Relaxed surfaces of NdOI (P4/nmm)

Miller indices refer to the conventional cell with roughly a = 4.1 Å, c = 9.1 Å. A slab's termination, or an adsorbate's site, needn't be the most stable one. Unless it was free, the lattice is the bulk crystal's, which may come from another functional.

A (001) slab (4 I, 4 Nd and 4 O atoms), relaxed in r2SCAN+rVV10:
12
Lattice="4.0684 0 0 0 4.0684 0 0 0 30.8101" pbc="T T F"
I 3.051 3.051 7.746
Nd 1.017 1.017 9.634
O 3.051 1.017 10.799
O 1.017 3.051 10.799
Nd 3.051 3.051 11.963
I 1.017 1.017 13.839
I 3.051 3.051 16.971
Nd 1.017 1.017 18.847
O 3.051 1.017 20.012
O 1.017 3.051 20.012
Nd 3.051 3.051 21.176
I 1.017 1.017 23.065

A (101) slab (8 I, 8 Nd and 8 O atoms), relaxed in r2SCAN+rVV10:
24
Lattice="4.0684 0 0 0 10.0666 0 0 0 29.8079" pbc="T T F"
I 3.051 1.187 7.618
O 3.051 7.894 8.451
Nd 1.017 9.011 8.799
Nd 3.051 6.188 9.895
O 1.017 7.195 10.328
I 1.017 3.636 10.738
I 3.051 9.959 11.473
O 3.051 6.433 12.194
Nd 1.017 7.504 12.649
Nd 3.051 4.504 13.496
O 1.017 5.557 13.985
I 1.017 1.942 14.512
I 3.051 8.326 15.296
O 3.051 4.711 15.822
Nd 1.017 5.764 16.312
Nd 3.051 2.764 17.158
O 1.017 3.835 17.614
I 1.017 0.309 18.335
I 3.051 6.632 19.07
O 3.051 3.073 19.48
Nd 1.017 4.08 19.913
Nd 3.051 1.257 21.009
O 1.017 2.374 21.357
I 1.017 9.081 22.19

A (213) slab (14 I, 14 Nd and 14 O atoms), relaxed in r2SCAN+rVV10:
42
Lattice="9.0972 0 0 -1.8194 10.7041 0 0 0 26.0711" pbc="T T F"
I 4.112 8.508 7.651
O 6.784 1.176 8.082
Nd 6.608 10.399 8.122
I 1.388 5.058 8.723
O 0.323 1.492 8.824
Nd 7.801 3.032 9.024
I 0.412 9.29 9.274
Nd 5.027 0.595 9.44
O 3.346 2.026 9.624
I 6.727 6.031 10.094
O 5.964 2.542 10.371
Nd 4.078 3.959 10.535
Nd 1.464 1.523 10.801
O -0.423 2.975 11.127
I 5.871 10.089 11.155
O 2.287 3.464 11.893
I 3.17 7.028 11.858
Nd 0.482 4.941 12.013
Nd 6.856 2.473 12.513
I 4.134 0.378 12.721
O 5.007 3.907 12.692
I -0.495 7.972 13.35
O 7.729 4.442 13.38
Nd 5.88 5.877 13.558
Nd 3.157 3.409 14.059
I 0.469 1.322 14.214
O 1.352 4.886 14.178
O 4.062 5.375 14.944
I 5.046 8.966 14.916
Nd 2.175 6.827 15.271
Nd -0.439 4.391 15.536
O 6.772 5.808 15.7
I 6.009 2.319 15.977
O 0.293 6.324 16.447
Nd 7.709 7.755 16.631
I 1.407 9.764 16.797
Nd 4.935 5.317 17.047
O 3.315 6.858 17.247
I 2.251 3.292 17.348
Nd 4.309 8.655 17.949
O 5.952 7.174 17.989
I 6.805 10.546 18.421

A (113) slab (12 I, 12 Nd and 12 O atoms), relaxed in r2SCAN+rVV10:
36
Lattice="5.7535 0 0 2.8768 12.6201 0 0 0 28.0751" pbc="T T F"
I 5.754 3.629 7.771
O 4.225 6.813 8.943
O 7.282 6.813 8.943
Nd 2.877 8.484 8.939
Nd 2.877 4.948 9.093
I 5.754 10.039 9.503
I 2.877 1.588 9.852
Nd 5.754 6.608 10.608
O 1.446 4.778 10.933
O 4.308 4.778 10.933
Nd 5.754 2.951 11.139
I 2.877 12.22 11.913
I 2.877 8.053 12.037
Nd 2.877 4.615 12.765
O 1.438 2.789 13
O 4.316 2.789 13
Nd 2.877 0.958 13.231
I 5.754 10.235 14.022
I 5.754 5.985 14.053
Nd 5.754 2.642 14.844
O 1.439 0.811 15.076
O 4.314 0.811 15.076
Nd 2.877 11.605 15.31
I 2.877 8.167 16.038
I 2.877 4 16.162
Nd 2.877 0.649 16.936
O 4.308 11.442 17.142
O 7.2 11.442 17.142
Nd 5.754 9.612 17.467
I 5.754 2.012 18.223
I 5.754 6.181 18.572
Nd 2.877 11.272 18.982
Nd 2.877 7.737 19.136
O 4.225 9.407 19.132
O 7.282 9.407 19.132
I 5.754 12.591 20.304

A (111) slab (10 I, 10 Nd and 10 O atoms), relaxed in r2SCAN+rVV10:
30
Lattice="5.7535 0 0 2.8768 9.6468 0 0 0 28.5551" pbc="T T F"
I 2.877 2.509 7.873
Nd 5.754 0.88 8.2
O 4.226 9.005 8.898
O 7.282 9.005 8.898
I 5.754 5.617 9.156
Nd 2.877 7.371 9.811
Nd 5.754 9.508 10.497
I 5.754 1.806 11.164
O 4.308 7.982 11.555
O 7.199 7.982 11.555
I 2.877 4.642 11.952
Nd 5.754 6.422 12.53
Nd 2.877 8.623 13.287
I 2.877 0.766 13.832
O 4.318 7.073 14.278
O 7.189 7.073 14.278
I 5.754 3.733 14.723
Nd 2.877 5.524 15.268
Nd 5.754 7.724 16.025
I 2.877 9.504 16.603
O 4.308 6.165 17
O 7.199 6.165 17
I 2.877 2.693 17.391
Nd 5.754 4.638 18.058
Nd 2.877 6.775 18.745
I 5.754 8.53 19.399
O 4.226 5.141 19.658
O 7.282 5.141 19.658
Nd 2.877 3.62 20.355
I 5.754 1.99 20.682

A (311) slab (18 I, 18 Nd and 18 O atoms), relaxed in r2SCAN+rVV10:
54
Lattice="10.0666 0 0 4.9326 11.8822 0 0 0 26.9874" pbc="T T F"
I 11.109 6.015 6.753
O 14.47 11.863 7.846
Nd 12.677 10.925 8.362
Nd 2.268 3.968 8.784
I 6.498 9.212 8.905
O 12.673 8.746 9.099
I 6.84 2.112 9.226
O 10.695 2.652 9.15
Nd 0.559 0.367 9.67
Nd 10.975 7.479 9.654
I 4.718 5.687 10.014
O 11.259 5.184 10.257
O 13.674 11.056 10.377
I 10.016 10.488 10.515
Nd 9.419 3.677 10.769
Nd 3.915 8.839 11.004
I 3.244 2.17 11.343
O 9.622 1.564 11.577
O 12.071 7.537 11.625
I 8.472 6.854 11.758
Nd 7.721 0.29 12.12
Nd 2.295 5.365 12.404
I 6.47 10.553 12.664
O 10.504 4.001 12.818
O 12.921 9.953 12.847
I 6.891 3.433 13.117
Nd 11.048 8.698 13.399
Nd 10.73 1.763 13.588
I 4.82 7.029 13.87
O 8.857 0.509 14.141
O 11.273 6.461 14.169
I 10.173 11.791 14.323
Nd 9.416 5.096 14.584
Nd 14.056 10.171 14.868
I 3.239 3.607 15.229
O 9.706 2.924 15.362
O 12.156 8.897 15.41
I 8.466 8.291 15.645
Nd 7.796 1.622 15.984
Nd 12.359 6.784 16.218
I 6.628 11.856 16.472
O 13.036 11.287 16.611
O 10.519 5.278 16.731
I 6.993 4.774 16.973
Nd 10.802 2.982 17.334
Nd 11.151 10.094 17.318
O 11.082 7.81 17.837
I 4.871 8.349 17.761
O 9.105 1.715 17.888
I 5.213 1.25 18.083
Nd 9.443 6.494 18.203
Nd 14.034 11.419 18.625
O 12.24 10.481 19.141
I 10.668 4.446 20.234

A (102) slab (10 I, 10 Nd and 10 O atoms), relaxed in r2SCAN+rVV10:
30
Lattice="4.0684 0 0 0 12.2879 0 0 0 29.2388" pbc="T T F"
O 3.051 11.526 7.813
I 3.051 2.691 8.009
Nd 1.017 0.205 8.491
I 1.017 6.797 8.649
Nd 3.051 9.476 8.704
O 1.017 10.303 9.415
O 3.051 8.992 10.956
I 3.051 0.294 11.307
Nd 3.051 6.754 11.606
Nd 1.017 9.877 11.718
I 1.017 4.028 11.769
O 1.017 7.612 12.387
O 3.051 6.247 13.883
I 3.051 9.857 14.458
Nd 3.051 4.006 14.561
Nd 1.017 7.1 14.678
I 1.017 1.249 14.781
O 1.017 4.858 15.356
O 3.051 3.494 16.851
Nd 3.051 1.228 17.521
I 3.051 7.078 17.47
Nd 1.017 4.352 17.632
I 1.017 10.812 17.932
O 1.017 2.114 18.282
O 3.051 0.803 19.824
Nd 1.017 1.63 20.535
I 3.051 4.309 20.59
Nd 3.051 10.901 20.748
I 1.017 8.415 21.229
O 1.017 11.868 21.426
